Relaxed structures: Pm-3m LuPd(110) on Pnma SrSnO3(001)

3 cells of LuPd(110) on 1 of SrSnO3(001), with [1-11] along [100]; the film is strained by −2.8% and −2.8% in the plane and +3.1% along its normal. The learned potential PET-MAD placed the film on the substrate, for up to three pairs of terminations. DFT then relaxed up to 6 Å on each side of the interface, with the rest of the substrate held and the rest of the film rigid, and the same atoms of each slab alone.

The interface (15 Lu, 42 O, 15 Pd, 14 Sn and 14 Sr atoms), relaxed in r2SCAN+rVV10:
100
Lattice="5.7189 0 0 0 8.081 0 0 0 44.8" pbc="T T F"
O 3.877 4.15 6.549
O 1.741 7.946 6.651
O 0.167 2.074 7.315
Sr 2.769 2.086 7.447
Sr 2.857 6.077 7.642
Sn 5.439 4.011 7.739
Sn 0.165 0.056 7.779
O 5.6 6.061 7.985
O 4.072 0.272 8.76
O 1.373 3.887 9.049
O 4.222 3.526 9.224
O 1.148 0.187 9.521
O 2.856 6.059 10.17
Sn 2.881 0.006 10.554
Sr 5.653 2.052 10.587
Sn 2.849 4.03 10.567
Sr 0.142 6.07 10.595
O 2.812 2.007 10.978
O 4.475 4.323 11.813
O 4.475 7.799 11.813
O 1.615 4.323 12.188
O 1.615 7.799 12.188
O 0.071 2.02 13.05
Sn 0 0 13.43
Sn 0 4.04 13.43
Sr 3.007 6.061 13.401
Sr 2.712 2.02 13.459
O 5.648 6.061 13.811
O 4.103 0.282 14.672
O 4.103 3.758 14.672
O 1.244 0.282 15.047
O 1.244 3.758 15.047
O 2.789 6.061 15.909
Sn 2.859 0 16.289
Sr 5.571 2.02 16.26
Sn 2.859 4.04 16.289
Sr 0.148 6.061 16.318
O 2.93 2.02 16.67
O 4.475 4.323 17.531
O 4.475 7.799 17.531
O 1.615 4.323 17.906
O 1.615 7.799 17.906
O 0.071 2.02 18.768
Sn 0 0 19.148
Sn 0 4.04 19.148
Sr 3.007 6.061 19.119
Sr 2.712 2.02 19.177
O 5.648 6.061 19.529
O 4.103 0.282 20.39
O 4.103 3.758 20.39
O 1.214 0.247 20.81
O 1.219 3.782 20.777
O 2.807 6.074 21.598
Sr 5.566 2.034 21.948
Sn 2.841 4.071 21.976
Sr 0.118 6.05 22.026
Sn 2.869 8.061 22.024
O 2.893 2.014 22.295
O 4.369 4.256 23.297
O 4.479 7.823 23.349
O 1.575 4.404 23.61
O 1.698 7.731 23.711
O 0.242 2.042 24.466
Sr 2.892 2.215 24.688
Sn 0.118 0.057 24.964
Sn 0.079 4.012 24.992
Sr 3.072 5.976 24.967
O 1.783 4.031 26.477
O 2.885 1.046 26.74
O 4.282 6.19 27.135
Lu 0.274 5.214 27.835
Lu 2.191 2.587 27.994
Lu 4.091 8.038 28.026
Pd 1.199 7.912 28.62
Pd 5.072 2.663 28.652
Pd 3.046 5.245 28.671
Pd 1.274 3.98 30.599
Pd 3.17 1.232 30.716
Pd 5.059 6.659 30.71
Lu 0.31 1.266 30.78
Lu 4.108 3.955 30.804
Lu 2.171 6.628 30.796
Lu 2.178 2.574 33.217
Pd 5.037 2.574 33.217
Lu 0.271 5.267 33.217
Pd 3.131 5.267 33.217
Pd 1.225 7.961 33.217
Lu 4.084 7.961 33.217
Lu 0.27 1.226 35.629
Lu 4.083 3.92 35.629
Lu 2.177 6.614 35.629
Pd 3.132 1.225 35.8
Pd 1.226 3.919 35.8
Pd 5.038 6.612 35.8
Pd 5.036 2.565 37.911
Pd 3.13 5.259 37.911
Pd 1.224 7.953 37.911
Lu 2.181 2.567 38.227
Lu 0.275 5.261 38.227
Lu 4.087 7.955 38.227

The strained slab of Pm-3m LuPd(110) alone (15 Lu and 15 Pd atoms), relaxed in r2SCAN+rVV10:
30
Lattice="5.7189 0 0 0 8.081 0 0 0 23.04" pbc="T T F"
Lu 2.206 2.595 6.58
Lu 0.299 5.288 6.58
Lu 4.113 7.982 6.58
Pd 5.065 2.594 6.862
Pd 3.159 5.288 6.862
Pd 1.253 7.982 6.862
Pd 3.16 1.248 8.983
Pd 1.253 3.942 8.983
Pd 5.066 6.635 8.983
Lu 0.301 1.248 9.097
Lu 4.113 3.942 9.097
Lu 2.207 6.635 9.097
Lu 2.209 2.596 11.522
Pd 5.068 2.596 11.522
Lu 0.302 5.29 11.522
Pd 3.162 5.29 11.522
Pd 1.256 7.983 11.522
Lu 4.115 7.983 11.522
Lu 0.301 1.249 13.935
Lu 4.114 3.942 13.935
Lu 2.208 6.636 13.935
Pd 3.163 1.247 14.106
Pd 1.256 3.941 14.106
Pd 5.069 6.635 14.106
Pd 5.067 2.587 16.217
Pd 3.161 5.281 16.217
Pd 1.254 7.975 16.217
Lu 2.212 2.59 16.533
Lu 0.306 5.283 16.533
Lu 4.118 7.977 16.533

The interface (15 Lu, 42 O, 15 Pd, 14 Sn and 14 Sr atoms), relaxed in r2SCAN+rVV10:
100
Lattice="5.7189 0 0 0 8.081 0 0 0 44.8" pbc="T T F"
O 1.72 4.113 6.761
O 1.72 8.008 6.762
O 5.391 2.02 7.339
Sr 2.829 2.022 7.478
Sr 2.865 6.062 7.681
Sn 0.104 0.051 7.846
Sn 0.104 3.989 7.846
O 5.427 6.061 7.938
O 4.044 0.218 8.899
O 4.045 3.822 8.9
O 1.123 0.256 9.568
O 1.123 3.783 9.567
O 2.738 6.06 10.213
Sn 2.858 -0.001 10.608
Sn 2.857 4.04 10.607
Sr 5.521 2.021 10.661
Sr 0.133 6.061 10.658
O 2.976 2.02 10.995
O 4.475 4.323 11.866
O 4.475 7.799 11.866
O 1.615 4.323 12.24
O 1.615 7.799 12.24
O 0.071 2.02 13.102
Sn 0 0 13.483
Sr 2.712 2.02 13.512
Sn 0 4.04 13.483
Sr 3.007 6.061 13.454
O 5.648 6.061 13.863
O 4.103 0.282 14.725
O 4.103 3.758 14.725
O 1.244 0.282 15.1
O 1.244 3.758 15.1
O 2.789 6.061 15.961
Sn 2.859 0 16.342
Sr 5.571 2.02 16.313
Sn 2.859 4.04 16.342
Sr 0.148 6.061 16.371
O 2.93 2.02 16.722
O 4.475 4.323 17.584
O 4.475 7.799 17.584
O 1.615 4.323 17.959
O 1.615 7.799 17.959
O 0.071 2.02 18.82
Sn 0 0 19.201
Sr 2.712 2.02 19.23
Sn 0 4.04 19.201
Sr 3.007 6.061 19.172
O 5.648 6.061 19.581
O 4.103 0.282 20.443
O 4.103 3.758 20.443
O 1.226 0.233 20.815
O 1.221 3.821 20.833
O 2.793 6.059 21.737
Sr 5.587 2.026 21.952
Sn 2.854 4.045 22.049
Sn 2.853 8.073 22.028
O 2.881 2.017 22.23
Sr 0.086 6.043 22.17
O 4.367 4.285 23.442
O 4.369 7.841 23.438
O 1.598 4.229 23.723
O 1.591 7.874 23.659
O 5.539 2.024 24.339
Sr 2.993 2.01 24.615
Sr 2.984 6.06 24.692
Sn 0.092 0.106 25.047
Sn 0.083 3.921 25.138
O 5.532 6.086 25.343
O 2.653 1.901 26.925
O 3.322 5.223 26.897
Lu 5.107 6.148 27.487
Lu 1.168 0.915 27.962
Lu 3.047 3.568 28.059
Pd 4.106 0.667 28.244
Pd 0.156 3.55 28.324
Pd 2.093 6.385 28.335
Pd 0.183 7.552 30.266
Lu 1.063 4.924 30.545
Lu 3.071 7.558 30.543
Lu 4.954 2.14 30.565
Pd 2.07 2.204 30.572
Pd 3.953 4.832 30.616
Lu 1.119 0.834 33.001
Pd 3.979 0.834 33.001
Pd 0.166 3.527 33.001
Lu 3.026 3.527 33.001
Pd 2.072 6.221 33.001
Lu 4.932 6.221 33.001
Lu 4.931 2.181 35.413
Lu 1.118 4.875 35.413
Lu 3.024 7.569 35.413
Pd 2.073 2.183 35.585
Pd 3.98 4.876 35.585
Pd 0.167 7.57 35.585
Pd 3.978 0.842 37.696
Pd 0.165 3.536 37.696
Pd 2.071 6.229 37.696
Lu 1.122 0.84 38.012
Lu 3.029 3.534 38.012
Lu 4.935 6.228 38.012
